Relaxed structures from a DFT study of interstitial Co at the Frank partial of interstitial type in Si (Fd-3m)

They can include metastable forms and reference structures, such as a clean host or a free molecule. Learned potentials proposed many of the starting structures, and made any amorphous part.

The defect in the dipole's cell (CoSi624, charge +1, net moment 1.1 μB), relaxed in r2SCAN:
625
Lattice="20.0514 -20.3168 -0.0005 20.2121 20.3168 -0.0013 0 0 15.3992" pbc="T T T"
Si 25.357 -12.416 0.019
Si 25.367 -10.077 0.048
Si 18.644 -9.768 0.023
Si 14.142 -9.128 0.015
Si 20.89 -9.035 0.037
Si 14.15 -6.745 0.049
Si 30.119 4.381 0.013
Si 18.806 9.016 0.035
Si 25.592 9.193 0.009
Si 21.054 9.768 0.019
Si 14.325 10.048 0.049
Si 14.325 12.395 0.012
Si 27.656 -9.564 0.083
Si 27.645 -7.191 0.087
Si 20.906 -6.69 0.07
Si 29.913 -6.623 0.08
Si 23.18 -6.034 0.08
Si 16.385 -5.886 0.067
Si 29.9 -4.246 0.089
Si 23.202 -3.671 0.107
Si 16.399 -3.509 0.114
Si 25.482 -3.04 0.118
Si 11.807 -2.806 0.123
Si 18.679 -2.737 0.117
Si 21.077 2.744 0.12
Si 28.113 3.124 0.149
Si 23.363 3.52 0.114
Si 16.473 3.598 0.132
Si 23.358 5.906 0.066
Si 16.511 5.974 0.092
Si 9.784 6.544 0.123
Si 18.791 6.664 0.074
Si 25.587 6.798 0.051
Si 12.051 7.123 0.107
Si 12.042 9.504 0.084
Si 25.478 -0.63 0.233
Si 18.743 -0.366 0.183
Si 21.028 0.371 0.179
Si 14.183 2.888 0.161
Si 9.766 4.148 0.174
Si 14.19 0.47 0.275
Si 27.811 -0.767 0.424
Si 11.925 -0.295 0.428
Si 29.284 1.116 0.742
Si 8.288 -1.335 1.474
Si 5.999 -1.134 1.601
Si 33.501 1.175 1.613
Si 33.554 -1.083 1.726
Si 5.945 1.127 1.663
Si 3.832 1.952 1.747
Si 37.775 1.98 1.749
Si 22.057 18.35 1.74
Si 19.713 -19.148 1.764
Si 6.379 -4.754 1.848
Si 8.501 -3.627 1.847
Si 35.699 -1.913 1.763
Si 22.115 16.009 1.84
Si 19.905 19.158 1.762
Si 24.118 -16.067 1.878
Si 17.556 -15.994 1.857
Si 19.753 -15.207 1.869
Si 26.445 -13.264 1.944
Si 13.118 -13.117 1.906
Si 19.753 -12.877 1.908
Si 15.298 -12.186 1.913
Si 21.989 -12.156 1.924
Si 15.294 -9.837 1.942
Si 10.819 -9.541 1.91
Si 10.861 -7.167 1.9
Si 33.293 -4.724 1.877
Si 35.585 -4.23 1.862
Si 31.247 1.607 1.925
Si 6.365 4.729 1.904
Si 33.382 4.89 1.901
Si 28.856 7.271 1.922
Si 22.207 9.028 1.946
Si 28.89 9.641 1.914
Si 24.43 9.898 1.931
Si 17.7 12.152 1.914
Si 24.431 12.255 1.892
Si 19.934 12.883 1.898
Si 26.611 13.239 1.875
Si 13.235 13.259 1.932
Si 19.919 15.216 1.856
Si 28.743 -10.465 2.016
Si 22.009 -9.823 1.959
Si 24.286 -9.207 1.976
Si 17.519 -9.001 1.954
Si 30.988 -7.518 2.007
Si 24.307 -6.848 2.002
Si 17.533 -6.642 1.99
Si 26.591 -6.253 2.016
Si 12.988 -6.015 1.979
Si 19.795 -5.88 2.001
Si 26.645 -3.861 2.029
Si 12.977 -3.584 2.039
Si 19.833 -3.516 2.037
Si 28.885 -3.076 1.96
Si 22.125 -2.799 2.045
Si 15.242 -2.732 2.047
Si 24.553 2.737 2.025
Si 19.917 3.523 2.039
Si 31.244 3.903 2.008
Si 19.938 5.888 2
Si 26.741 6.087 1.991
Si 13.12 6.195 2.036
Si 22.201 6.664 1.985
Si 15.4 6.819 2.013
Si 8.701 7.475 2.034
Si 15.415 9.184 1.976
Si 17.69 9.815 1.955
Si 10.959 10.42 2.011
Si 22.194 -0.418 2.102
Si 24.491 0.326 2.148
Si 17.598 0.419 2.114
Si 17.623 2.795 2.058
Si 10.802 3.146 2.133
Si 26.804 3.658 2.062
Si 13.085 3.789 2.076
Si 15.325 -0.339 2.171
Co 28.985 -0.738 2.347
Si 10.88 0.712 2.428
Si 8.822 -0.07 3.337
Si 5.014 -1.92 3.548
Si 34.583 1.955 3.541
Si 30.717 0.128 3.633
Si 7.146 1.592 3.582
Si 20.736 -18.345 3.689
Si 32.426 -1.555 3.695
Si 2.855 -1.158 3.654
Si 36.778 -1.137 3.665
Si 2.824 1.155 3.671
Si 36.744 1.18 3.655
Si 18.873 18.357 3.681
Si 20.829 -16.004 3.788
Si 23.048 -15.27 3.806
Si 16.488 -15.219 3.798
Si 23.081 -12.957 3.845
Si 16.444 -12.894 3.831
Si 18.656 -12.093 3.839
Si 11.966 -10.185 3.842
Si 7.572 -7.671 3.811
Si 9.711 -6.518 3.815
Si 5.172 -4.207 3.763
Si 9.728 -4.132 3.797
Si 32.216 -3.864 3.804
Si 7.449 3.875 3.825
Si 34.535 4.248 3.806
Si 32.141 7.777 3.834
Si 27.743 10.286 3.839
Si 21.05 12.11 3.825
Si 23.261 12.925 3.813
Si 16.605 12.96 3.832
Si 23.216 15.247 3.77
Si 16.617 15.278 3.785
Si 18.837 16.012 3.773
Si 25.363 -12.406 3.869
Si 25.377 -10.063 3.899
Si 18.661 -9.751 3.875
Si 27.665 -9.543 3.937
Si 14.131 -9.138 3.87
Si 20.91 -9.009 3.888
Si 27.656 -7.164 3.942
Si 14.145 -6.751 3.902
Si 20.939 -6.656 3.92
Si 29.908 -6.544 3.927
Si 23.221 -5.974 3.929
Si 16.382 -5.888 3.919
Si 29.894 -4.124 3.911
Si 23.373 3.519 3.945
Si 29.962 4.324 3.899
Si 23.358 5.907 3.911
Si 16.512 5.974 3.94
Si 18.792 6.663 3.921
Si 29.985 6.679 3.872
Si 25.579 6.816 3.907
Si 18.807 9.016 3.882
Si 25.588 9.205 3.865
Si 12.042 9.507 3.932
Si 21.055 9.768 3.866
Si 14.325 10.049 3.896
Si 14.326 12.397 3.855
Si 23.285 -3.595 3.958
Si 16.398 -3.511 3.964
Si 25.586 -2.904 3.955
Si 11.806 -2.805 3.973
Si 18.68 -2.737 3.966
Si 25.745 -0.485 4.028
Si 18.749 -0.366 4.026
Si 21.038 0.37 4.014
Si 21.084 2.745 3.961
Si 14.184 2.887 4.008
Si 27.975 2.886 4.003
Si 16.474 3.598 3.979
Si 9.766 4.149 4.024
Si 9.785 6.544 3.973
Si 12.052 7.125 3.957
Si 14.189 0.469 4.123
Si 28.108 0.351 4.159
Si 11.924 -0.295 4.277
Si 8.283 -1.334 5.325
Si 5.994 -1.134 5.451
Si 5.94 1.127 5.512
Si 33.686 1.171 5.494
Si 31.409 1.415 5.486
Si 19.713 -19.147 5.606
Si 35.814 -1.945 5.607
Si 33.711 -1.094 5.569
Si 3.827 1.952 5.596
Si 37.776 1.982 5.59
Si 22.051 18.351 5.585
Si 19.898 19.157 5.604
Si 24.118 -16.066 5.727
Si 17.571 -15.992 5.713
Si 19.765 -15.204 5.722
Si 13.099 -13.171 5.748
Si 6.376 -4.751 5.7
Si 33.308 -4.732 5.729
Si 35.606 -4.248 5.713
Si 8.499 -3.625 5.698
Si 33.329 4.821 5.732
Si 24.428 12.258 5.745
Si 19.935 12.881 5.745
Si 26.608 13.243 5.729
Si 19.921 15.214 5.701
Si 22.115 16.01 5.687
Si 26.447 -13.262 5.792
Si 19.762 -12.872 5.759
Si 15.281 -12.21 5.758
Si 21.997 -12.148 5.773
Si 15.287 -9.855 5.789
Si 22.019 -9.812 5.808
Si 10.814 -9.538 5.765
Si 24.295 -9.19 5.825
Si 17.515 -9.007 5.802
Si 30.992 -7.495 5.839
Si 10.86 -7.165 5.753
Si 17.534 -6.646 5.837
Si 12.986 -6.015 5.83
Si 19.798 -5.877 5.847
Si 31.206 3.722 5.758
Si 6.366 4.73 5.752
Si 19.937 5.888 5.848
Si 26.734 6.079 5.838
Si 22.2 6.662 5.833
Si 28.829 7.29 5.794
Si 22.205 9.027 5.795
Si 15.417 9.182 5.822
Si 28.882 9.655 5.777
Si 17.692 9.814 5.803
Si 24.426 9.901 5.786
Si 17.701 12.152 5.759
Si 13.245 13.255 5.779
Si 28.746 -10.46 5.863
Si 24.32 -6.826 5.852
Si 26.6 -6.212 5.866
Si 26.646 -3.801 5.889
Si 12.976 -3.583 5.889
Si 19.84 -3.513 5.881
Si 28.916 -3.133 5.914
Si 22.135 -2.789 5.883
Si 15.24 -2.732 5.895
Si 22.218 -0.413 5.922
Si 24.525 0.339 5.934
Si 24.522 2.744 5.884
Si 17.625 2.795 5.904
Si 19.919 3.523 5.882
Si 26.761 3.639 5.898
Si 13.087 3.786 5.924
Si 13.123 6.189 5.882
Si 15.402 6.817 5.861
Si 8.703 7.478 5.883
Si 10.959 10.434 5.852
Si 15.325 -0.339 6.018
Si 17.597 0.419 5.955
Si 10.803 3.144 5.983
Si 28.839 -0.683 6.271
Si 10.88 0.711 6.278
Si 8.819 -0.068 7.187
Si 30.852 0.083 7.28
Si 5.006 -1.917 7.398
Si 7.141 1.592 7.432
Si 34.659 1.956 7.439
Si 20.729 -18.346 7.541
Si 32.53 -1.575 7.497
Si 2.845 -1.159 7.504
Si 36.815 -1.142 7.534
Si 2.817 1.154 7.52
Si 36.803 1.174 7.525
Si 18.901 18.351 7.544
Si 20.834 -16.005 7.64
Si 16.478 -15.218 7.641
Si 5.168 -4.204 7.614
Si 9.726 -4.131 7.648
Si 34.523 4.248 7.642
Si 23.213 15.25 7.621
Si 16.631 15.267 7.639
Si 18.847 16.008 7.624
Si 23.052 -15.27 7.656
Si 23.083 -12.956 7.694
Si 16.442 -12.896 7.677
Si 25.364 -12.404 7.717
Si 18.654 -12.095 7.686
Si 11.963 -10.206 7.686
Si 25.379 -10.061 7.746
Si 18.658 -9.755 7.722
Si 14.126 -9.149 7.715
Si 20.907 -9.012 7.735
Si 7.567 -7.667 7.666
Si 14.143 -6.759 7.748
Si 9.708 -6.517 7.666
Si 32.248 -3.872 7.657
Si 7.448 3.873 7.673
Si 29.971 4.211 7.692
Si 29.993 6.601 7.687
Si 32.132 7.748 7.672
Si 18.807 9.015 7.732
Si 25.585 9.196 7.717
Si 21.055 9.765 7.718
Si 14.328 10.044 7.744
Si 27.733 10.291 7.697
Si 21.048 12.109 7.676
Si 14.334 12.39 7.704
Si 23.257 12.929 7.664
Si 16.612 12.952 7.683
Si 27.665 -9.539 7.782
Si 27.66 -7.157 7.785
Si 20.932 -6.661 7.768
Si 29.923 -6.572 7.782
Si 23.211 -5.979 7.779
Si 16.38 -5.892 7.765
Si 29.936 -4.169 7.801
Si 23.259 -3.602 7.81
Si 16.397 -3.514 7.81
Si 25.545 -2.897 7.823
Si 11.806 -2.805 7.823
Si 18.679 -2.738 7.809
Si 21.036 0.371 7.842
Si 21.07 2.744 7.813
Si 27.915 2.843 7.835
Si 23.349 3.52 7.804
Si 16.478 3.597 7.829
Si 23.35 5.906 7.764
Si 16.513 5.973 7.79
Si 9.785 6.541 7.821
Si 18.793 6.662 7.772
Si 25.574 6.801 7.759
Si 12.053 7.119 7.799
Si 12.046 9.498 7.767
Si 25.547 -0.471 7.94
Si 18.749 -0.367 7.862
Si 14.187 2.887 7.859
Si 9.765 4.146 7.872
Si 14.192 0.47 7.971
Si 11.925 -0.295 8.126
Si 27.793 0.313 8.112
Si 8.279 -1.333 9.174
Si 31.381 1.38 9.212
Si 5.989 -1.133 9.302
Si 33.665 1.16 9.335
Si 33.717 -1.105 9.427
Si 5.936 1.128 9.364
Si 3.82 1.949 9.448
Si 22.056 18.351 9.446
Si 19.726 -19.149 9.473
Si 8.497 -3.623 9.548
Si 35.822 -1.948 9.464
Si 37.794 1.98 9.466
Si 22.116 16.01 9.541
Si 19.903 19.156 9.472
Si 24.117 -16.07 9.578
Si 17.566 -15.994 9.557
Si 19.76 -15.206 9.568
Si 26.444 -13.267 9.64
Si 13.092 -13.185 9.59
Si 19.759 -12.875 9.606
Si 15.274 -12.219 9.603
Si 21.993 -12.153 9.621
Si 15.281 -9.863 9.636
Si 10.814 -9.551 9.607
Si 17.509 -9.015 9.649
Si 10.86 -7.174 9.598
Si 6.373 -4.746 9.551
Si 33.327 -4.743 9.58
Si 35.619 -4.254 9.564
Si 31.201 3.68 9.581
Si 6.364 4.726 9.601
Si 33.318 4.805 9.571
Si 28.844 7.242 9.618
Si 22.204 9.026 9.649
Si 28.89 9.621 9.611
Si 24.424 9.901 9.635
Si 17.702 12.149 9.614
Si 24.425 12.258 9.595
Si 19.936 12.88 9.598
Si 13.254 13.244 9.628
Si 26.603 13.248 9.581
Si 19.923 15.213 9.556
Si 28.745 -10.47 9.707
Si 22.013 -9.819 9.656
Si 24.289 -9.2 9.672
Si 31.01 -7.552 9.671
Si 24.309 -6.838 9.698
Si 17.525 -6.654 9.685
Si 26.591 -6.232 9.712
Si 12.986 -6.02 9.676
Si 19.786 -5.887 9.695
Si 26.625 -3.825 9.732
Si 12.977 -3.586 9.736
Si 19.82 -3.524 9.731
Si 22.106 -2.801 9.736
Si 15.241 -2.733 9.743
Si 24.492 2.738 9.745
Si 19.919 3.521 9.742
Si 19.937 5.887 9.702
Si 26.735 6.054 9.687
Si 13.122 6.192 9.732
Si 22.2 6.659 9.69
Si 15.403 6.816 9.711
Si 8.701 7.471 9.729
Si 15.417 9.18 9.673
Si 17.692 9.812 9.655
Si 10.967 10.397 9.691
Si 28.903 -3.184 9.76
Si 22.128 -0.422 9.791
Si 24.382 0.337 9.823
Si 17.604 0.418 9.803
Si 17.626 2.794 9.759
Si 10.803 3.144 9.832
Si 26.749 3.606 9.753
Si 13.087 3.788 9.773
Si 15.33 -0.34 9.866
Si 28.812 -0.733 10.084
Si 10.882 0.711 10.127
Si 8.821 -0.068 11.034
Si 30.828 0.1 11.041
Si 5.008 -1.916 11.253
Si 32.483 -1.582 11.329
Si 7.144 1.592 11.279
Si 34.617 1.947 11.292
Si 20.73 -18.349 11.406
Si 2.847 -1.158 11.363
Si 36.795 -1.144 11.401
Si 2.82 1.154 11.38
Si 36.771 1.171 11.378
Si 18.887 18.353 11.406
Si 20.825 -16.008 11.491
Si 23.045 -15.276 11.506
Si 16.476 -15.223 11.485
Si 23.075 -12.964 11.543
Si 16.438 -12.901 11.522
Si 18.649 -12.102 11.534
Si 11.963 -10.208 11.531
Si 7.572 -7.675 11.506
Si 9.71 -6.519 11.51
Si 5.168 -4.203 11.467
Si 9.728 -4.132 11.494
Si 32.24 -3.89 11.495
Si 7.448 3.874 11.523
Si 29.981 4.187 11.529
Si 34.521 4.243 11.482
Si 30.001 6.585 11.526
Si 32.133 7.745 11.514
Si 27.742 10.279 11.531
Si 21.048 12.11 11.529
Si 23.257 12.927 11.516
Si 16.611 12.952 11.537
Si 23.213 15.249 11.474
Si 16.631 15.268 11.496
Si 18.846 16.008 11.478
Si 25.357 -12.418 11.565
Si 25.367 -10.079 11.593
Si 18.651 -9.762 11.57
Si 27.656 -9.566 11.627
Si 14.125 -9.151 11.563
Si 20.898 -9.024 11.583
Si 27.647 -7.193 11.626
Si 14.141 -6.761 11.597
Si 20.917 -6.674 11.615
Si 29.927 -6.667 11.598
Si 23.194 -6.002 11.626
Si 16.377 -5.895 11.615
Si 29.946 -4.306 11.579
Si 23.356 5.904 11.623
Si 16.511 5.973 11.641
Si 18.791 6.663 11.624
Si 25.582 6.802 11.605
Si 18.805 9.016 11.585
Si 25.588 9.196 11.561
Si 12.046 9.497 11.625
Si 21.053 9.767 11.569
Si 14.328 10.041 11.596
Si 14.334 12.386 11.558
Si 23.231 -3.628 11.655
Si 16.392 -3.516 11.661
Si 25.515 -2.948 11.667
Si 11.808 -2.806 11.671
Si 18.67 -2.741 11.662
Si 18.731 -0.369 11.729
Si 21.009 0.369 11.723
Si 21.076 2.743 11.677
Si 27.924 2.798 11.682
Si 14.185 2.888 11.709
Si 23.365 3.516 11.68
Si 16.475 3.597 11.681
Si 9.766 4.147 11.722
Si 9.784 6.541 11.67
Si 12.053 7.119 11.653
Si 25.475 -0.524 11.759
Si 14.195 0.47 11.821
Si 27.704 0.22 11.905
Si 11.928 -0.295 11.974
Si 8.287 -1.334 13.022
Si 31.315 1.387 13.018
Si 5.998 -1.133 13.151
Si 5.945 1.128 13.214
Si 33.602 1.155 13.182
Si 19.702 -19.148 13.328
Si 35.764 -1.939 13.323
Si 33.641 -1.108 13.287
Si 3.832 1.951 13.299
Si 37.761 1.976 13.323
Si 22.049 18.352 13.3
Si 19.894 19.157 13.329
Si 24.117 -16.067 13.428
Si 17.551 -15.998 13.41
Si 19.748 -15.214 13.42
Si 13.097 -13.176 13.434
Si 15.278 -12.216 13.45
Si 10.861 -7.169 13.445
Si 6.378 -4.753 13.398
Si 33.313 -4.743 13.428
Si 35.605 -4.249 13.414
Si 8.501 -3.626 13.397
Si 31.212 3.694 13.436
Si 33.327 4.813 13.409
Si 24.429 12.255 13.443
Si 26.61 13.24 13.425
Si 19.92 15.215 13.41
Si 22.114 16.011 13.393
Si 26.443 -13.266 13.491
Si 19.746 -12.885 13.457
Si 21.98 -12.169 13.471
Si 15.282 -9.859 13.484
Si 21.994 -9.84 13.506
Si 10.818 -9.544 13.453
Si 24.268 -9.235 13.521
Si 17.509 -9.015 13.499
Si 30.999 -7.54 13.543
Si 24.274 -6.884 13.545
Si 17.524 -6.654 13.535
Si 12.987 -6.017 13.525
Si 19.785 -5.89 13.546
Si 28.872 -3.445 13.499
Si 6.364 4.727 13.452
Si 26.751 6.066 13.529
Si 22.199 6.664 13.539
Si 28.863 7.252 13.46
Si 22.205 9.029 13.498
Si 15.415 9.182 13.527
Si 28.893 9.628 13.452
Si 17.69 9.815 13.507
Si 24.429 9.898 13.482
Si 17.699 12.153 13.469
Si 19.934 12.882 13.45
Si 13.245 13.243 13.478
Si 28.742 -10.47 13.56
Si 26.551 -6.306 13.556
Si 26.572 -3.929 13.564
Si 12.977 -3.585 13.587
Si 19.816 -3.526 13.582
Si 22.103 -2.809 13.588
Si 15.241 -2.732 13.595
Si 24.542 2.724 13.616
Si 17.621 2.795 13.61
Si 19.914 3.523 13.593
Si 26.81 3.624 13.598
Si 13.086 3.788 13.625
Si 19.936 5.888 13.553
Si 13.121 6.193 13.585
Si 15.401 6.818 13.563
Si 8.7 7.471 13.58
Si 10.962 10.405 13.553
Si 28.71 -1.112 13.675
Si 22.149 -0.427 13.656
Si 15.324 -0.339 13.722
Si 24.427 0.309 13.686
Si 17.595 0.419 13.665
Si 10.803 3.145 13.682
Si 10.884 0.711 13.976
Si 30.57 -0.111 14.599
Si 8.825 -0.07 14.885
Si 5.016 -1.919 15.099
Si 7.15 1.592 15.131
Si 34.555 1.955 15.137
Si 20.737 -18.347 15.245
Si 32.373 -1.574 15.184
Si 2.857 -1.158 15.207
Si 2.825 1.154 15.224
Si 36.721 1.176 15.234
Si 20.826 -16.006 15.339
Si 16.461 -15.225 15.34
Si 5.172 -4.207 15.313
Si 9.729 -4.134 15.345
Si 32.205 -3.891 15.334
Si 36.761 -1.139 15.25
Si 34.497 4.253 15.341
Si 23.216 15.248 15.322
Si 16.618 15.278 15.349
Si 18.836 16.012 15.329
Si 18.861 18.358 15.257
Si 23.046 -15.274 15.356
Si 23.075 -12.962 15.395
Si 16.429 -12.901 15.376
Si 18.642 -12.106 15.386
Si 11.982 -10.164 15.383
Si 7.574 -7.678 15.355
Si 9.712 -6.522 15.361
Si 7.448 3.875 15.374
Si 30.062 6.714 15.386
Si 32.184 7.81 15.369
Si 27.746 10.276 15.38
Si 21.049 12.111 15.378
Si 23.26 12.926 15.363
Si 16.604 12.96 15.389
